Relaxed structures: monolayer Bi2Se3 on TaN(100)

The learned potential PET-MAD placed the sheet on the contact. DFT then relaxed the sheet and the contact's outer planes.

The sheet on a slab of the contact (Bi20N60Se30Ta60), relaxed in r2SCAN+rVV10:
170
Lattice="0 7.1525 0 -20.6474 0 0 0 0 30.8073" pbc="T T F"
N -13.765 0 7.036
N -6.883 0 7.036
N 0 0 7.036
N -17.894 1.431 7.036
N -11.012 1.431 7.036
N -4.13 1.431 7.036
N -15.141 2.861 7.036
N -8.259 2.861 7.036
N -1.377 2.861 7.036
N -19.271 4.292 7.036
N -12.388 4.292 7.036
N -5.506 4.292 7.036
N -16.518 5.722 7.036
N -9.635 5.722 7.036
N -2.753 5.722 7.036
Ta -15.83 0.715 7.415
Ta -8.947 0.715 7.415
Ta -2.065 0.715 7.415
Ta -19.959 2.146 7.415
Ta -13.077 2.146 7.415
Ta -6.194 2.146 7.415
Ta -17.206 3.576 7.415
Ta -10.324 3.576 7.415
Ta -3.441 3.576 7.415
Ta -14.453 5.007 7.415
Ta -7.571 5.007 7.415
Ta -0.688 5.007 7.415
Ta -18.583 6.437 7.415
Ta -11.7 6.437 7.415
Ta -4.818 6.437 7.415
Ta -13.765 0 9.336
Ta -6.883 0 9.336
Ta 0 0 9.336
Ta -17.894 1.431 9.336
Ta -11.012 1.431 9.336
Ta -4.13 1.431 9.336
Ta -15.141 2.861 9.336
Ta -8.259 2.861 9.336
Ta -1.377 2.861 9.336
Ta -19.271 4.292 9.336
Ta -12.388 4.292 9.336
Ta -5.506 4.292 9.336
Ta -16.518 5.722 9.336
Ta -9.635 5.722 9.336
Ta -2.753 5.722 9.336
N -15.83 0.715 9.53
N -8.947 0.715 9.53
N -2.065 0.715 9.53
N -19.959 2.146 9.53
N -13.077 2.146 9.53
N -6.194 2.146 9.53
N -17.206 3.576 9.53
N -10.324 3.576 9.53
N -3.441 3.576 9.53
N -14.453 5.007 9.53
N -7.571 5.007 9.53
N -0.688 5.007 9.53
N -18.583 6.437 9.53
N -11.7 6.437 9.53
N -4.818 6.437 9.53
N -13.765 0 11.586
N -6.883 0 11.586
N 0 0 11.586
N -17.894 1.431 11.586
N -11.012 1.431 11.586
N -4.13 1.431 11.586
N -15.141 2.861 11.586
N -8.259 2.861 11.586
N -1.377 2.861 11.586
N -19.271 4.292 11.586
N -12.388 4.292 11.586
N -5.506 4.292 11.586
N -16.518 5.722 11.586
N -9.635 5.722 11.586
N -2.753 5.722 11.586
Ta -15.83 0.715 11.801
Ta -8.947 0.715 11.801
Ta -2.065 0.715 11.801
Ta -19.959 2.146 11.801
Ta -13.077 2.146 11.801
Ta -6.194 2.146 11.801
Ta -17.206 3.576 11.801
Ta -10.324 3.576 11.801
Ta -3.441 3.576 11.801
Ta -14.453 5.007 11.801
Ta -7.571 5.007 11.801
Ta -0.688 5.007 11.801
Ta -18.583 6.437 11.801
Ta -11.7 6.437 11.801
Ta -4.818 6.437 11.801
Ta -6.836 0.109 13.835
N -8.945 0.684 13.797
Ta -17.768 1.249 13.808
Ta -11.109 1.268 13.839
Ta -4.126 1.26 13.832
N -19.958 2.175 13.841
Ta -8.241 2.946 13.814
Ta -15.067 3.071 13.819
Ta -1.455 3.148 13.809
Ta -19.083 4.378 13.837
Ta -12.339 4.375 13.824
Ta -9.557 5.494 13.841
Ta -16.541 5.589 13.758
Ta -2.76 5.85 13.764
Ta -0.163 7.127 13.836
Ta -13.612 0.014 13.867
N -15.709 0.667 13.879
N -10.361 3.426 13.852
N -3.537 3.602 13.899
Ta -5.639 4.139 13.862
N -2.06 0.887 13.99
N -6.165 2.083 14.029
N -13.092 2.238 13.95
N -17.166 3.412 13.996
N -14.421 5.141 13.989
N -7.514 5.085 13.952
N -0.627 5.065 13.998
N -11.556 6.337 14.046
N -4.853 6.305 13.992
N -18.608 6.475 14.001
Se -7.581 0.104 16.403
Se -11.88 3.845 16.392
Se -13.201 0.306 16.52
Se -0.279 0.379 16.545
Se -17.134 0.549 16.528
Se -2.165 4.036 16.473
Se -6.127 4.103 16.512
Se -4.126 0.719 16.568
Se -15.18 3.874 16.561
Se -19.029 4.079 16.565
Bi -10.029 1.559 16.678
Bi -9.189 4.578 16.718
Bi -6.309 1.776 18.081
Bi -14.982 1.632 18.152
Bi -0.331 5.267 18.199
Bi -4.358 5.353 18.231
Bi -18.98 1.642 18.285
Bi -2.238 1.8 18.277
Bi -17.039 5.218 18.269
Bi -13.026 5.323 18.318
Se -10.833 6.419 19.803
Se -8.466 2.882 19.945
Se -6.344 6.444 19.9
Se -12.927 2.801 19.991
Se -4.212 3.05 19.984
Se -17.032 2.968 20.054
Se -18.956 6.555 20.089
Se -2.281 6.603 20.123
Se -0.27 3.016 20.239
Se -15.087 6.473 20.21
Bi -10.645 4.106 21.634
Bi -8.653 0.574 21.678
Bi -12.658 0.426 21.831
Bi -6.675 4.033 21.84
Bi -4.532 0.453 21.976
Bi -14.711 3.987 22.021
Bi -0.366 0.668 22.217
Bi -2.39 4.2 22.168
Bi -16.829 0.518 22.265
Bi -18.917 4.184 22.269
Se -10.615 1.631 23.294
Se -8.675 5.205 23.302
Se -6.68 1.627 23.384
Se -12.622 5.163 23.405
Se -14.707 1.658 23.615
Se -2.465 1.813 23.64
Se -4.508 5.377 23.568
Se -16.804 5.344 23.736
Se -0.334 5.428 23.743
Se -18.962 1.871 23.787

The sheet on a slab of the contact (Bi20N75Se30Ta75), relaxed in r2SCAN+rVV10:
200
Lattice="0 7.1525 0 -20.6474 0 0 0 0 33.0081" pbc="T T F"
N -15.83 0.715 7.018
N -8.947 0.715 7.018
N -2.065 0.715 7.018
N -19.959 2.146 7.018
N -13.077 2.146 7.018
N -6.194 2.146 7.018
N -17.206 3.576 7.018
N -10.324 3.576 7.018
N -3.441 3.576 7.018
N -14.453 5.007 7.018
N -7.571 5.007 7.018
N -0.688 5.007 7.018
N -18.583 6.437 7.018
N -11.7 6.437 7.018
N -4.818 6.437 7.018
Ta -13.765 0 7.412
Ta -6.883 0 7.412
Ta 0 0 7.412
Ta -17.894 1.431 7.412
Ta -11.012 1.431 7.412
Ta -4.13 1.431 7.412
Ta -15.141 2.861 7.412
Ta -8.259 2.861 7.412
Ta -1.377 2.861 7.412
Ta -19.271 4.292 7.412
Ta -12.388 4.292 7.412
Ta -5.506 4.292 7.412
Ta -16.518 5.722 7.412
Ta -9.635 5.722 7.412
Ta -2.753 5.722 7.412
Ta -15.83 0.715 9.321
Ta -8.947 0.715 9.321
Ta -2.065 0.715 9.321
Ta -19.959 2.146 9.321
Ta -13.077 2.146 9.321
Ta -6.194 2.146 9.321
Ta -17.206 3.576 9.321
Ta -10.324 3.576 9.321
Ta -3.441 3.576 9.321
Ta -14.453 5.007 9.321
Ta -7.571 5.007 9.321
Ta -0.688 5.007 9.321
Ta -18.583 6.437 9.321
Ta -11.7 6.437 9.321
Ta -4.818 6.437 9.321
N -13.765 0 9.559
N -6.883 0 9.559
N 0 0 9.559
N -17.894 1.431 9.559
N -11.012 1.431 9.559
N -4.13 1.431 9.559
N -15.141 2.861 9.559
N -8.259 2.861 9.559
N -1.377 2.861 9.559
N -19.271 4.292 9.559
N -12.388 4.292 9.559
N -5.506 4.292 9.559
N -16.518 5.722 9.559
N -9.635 5.722 9.559
N -2.753 5.722 9.559
N -15.83 0.715 11.524
N -8.947 0.715 11.524
N -2.065 0.715 11.524
N -19.959 2.146 11.524
N -13.077 2.146 11.524
N -6.194 2.146 11.524
N -17.206 3.576 11.524
N -10.324 3.576 11.524
N -3.441 3.576 11.524
N -14.453 5.007 11.524
N -7.571 5.007 11.524
N -0.688 5.007 11.524
N -18.583 6.437 11.524
N -11.7 6.437 11.524
N -4.818 6.437 11.524
Ta -13.765 0 11.836
Ta -6.883 0 11.836
Ta 0 0 11.836
Ta -17.894 1.431 11.836
Ta -11.012 1.431 11.836
Ta -4.13 1.431 11.836
Ta -15.141 2.861 11.836
Ta -8.259 2.861 11.836
Ta -1.377 2.861 11.836
Ta -19.271 4.292 11.836
Ta -12.388 4.292 11.836
Ta -5.506 4.292 11.836
Ta -16.518 5.722 11.836
Ta -9.635 5.722 11.836
Ta -2.753 5.722 11.836
Ta -15.83 0.715 13.81
Ta -8.947 0.715 13.81
Ta -2.065 0.715 13.81
Ta -19.959 2.146 13.81
Ta -13.077 2.146 13.81
Ta -6.194 2.146 13.81
Ta -17.206 3.576 13.81
Ta -10.324 3.576 13.81
Ta -3.441 3.576 13.81
Ta -14.453 5.007 13.81
Ta -7.571 5.007 13.81
Ta -0.688 5.007 13.81
Ta -18.583 6.437 13.81
Ta -11.7 6.437 13.81
Ta -4.818 6.437 13.81
N -13.765 0 14.034
N -6.883 0 14.034
N 0 0 14.034
N -17.894 1.431 14.034
N -11.012 1.431 14.034
N -4.13 1.431 14.034
N -15.141 2.861 14.034
N -8.259 2.861 14.034
N -1.377 2.861 14.034
N -19.271 4.292 14.034
N -12.388 4.292 14.034
N -5.506 4.292 14.034
N -16.518 5.722 14.034
N -9.635 5.722 14.034
N -2.753 5.722 14.034
N -3.415 3.532 15.943
N -15.837 0.711 16.017
N -2.108 0.666 15.953
N -8.851 0.859 16.022
N -6.215 2.186 16.019
N -19.987 2.267 16.049
N -17.276 3.533 15.959
N -10.289 3.587 16.022
N -14.405 5.091 16.004
N -0.657 5.065 16.001
N -11.739 6.44 16.007
N -4.846 6.493 16.03
Ta -20.55 0.08 16.14
Ta -10.869 1.321 16.12
N -13.019 2.103 16.087
Ta -15.16 2.891 16.108
Ta -8.202 3.078 16.131
Ta -12.579 4.121 16.149
Ta -19.313 4.392 16.123
Ta -5.367 4.385 16.103
N -7.529 5.031 16.09
Ta -16.392 5.711 16.116
Ta -2.802 5.669 16.115
Ta -9.608 5.89 16.15
N -18.538 6.35 16.108
Ta -13.689 0.166 16.192
Ta -18.081 1.275 16.174
Ta -4.147 1.548 16.189
Ta -7.014 7.048 16.157
Ta -1.504 2.697 16.391
Se -16.04 4.286 18.373
Se -2.375 4.385 18.397
Se -10.179 0.038 18.52
Se -0.794 0.996 18.463
Se -13.97 0.153 18.66
Se -17.542 1.02 18.724
Se -8.133 3.548 18.726
Se -12.034 3.888 18.711
Se -6.505 7.023 18.732
Se -19.595 4.59 18.821
Bi -3.999 1.101 19.032
Bi -5.143 3.968 19.02
Bi -19.595 2.121 20.237
Bi -14.154 4.662 20.297
Bi -8.215 1.339 20.352
Bi -12.243 1.342 20.527
Bi -17.689 5.618 20.694
Bi -1.313 5.59 20.679
Bi -10.045 5.062 20.798
Bi -15.219 1.839 20.985
Se -1.36 3.142 21.896
Se -3.609 6.465 22.08
Se -6.081 2.665 22.166
Se -19.744 6.852 22.172
Se -7.955 6.214 22.346
Se -12.035 6.282 22.325
Se -10.172 2.79 22.39
Se -17.832 3.303 22.351
Se -15.79 6.33 23.043
Se -14.1 2.813 23.328
Bi -3.727 4.133 23.775
Bi -5.738 0.477 24.026
Bi -1.679 0.582 24.091
Bi -7.755 3.871 24.157
Bi -20.131 4.202 24.156
Bi -9.821 0.307 24.447
Bi -17.955 0.569 24.608
Bi -11.861 4.016 24.88
Bi -16.02 4.136 24.879
Bi -13.994 0.453 25.002
Se -3.692 1.688 25.532
Se -5.65 5.059 25.531
Se -1.779 5.341 25.474
Se -20.308 1.937 25.706
Se -7.669 1.47 25.779
Se -9.68 5.278 26.095
Se -18.508 5.536 26.077
Se -11.631 1.675 26.273
Se -16.056 1.476 26.472
Se -13.911 5.046 26.512
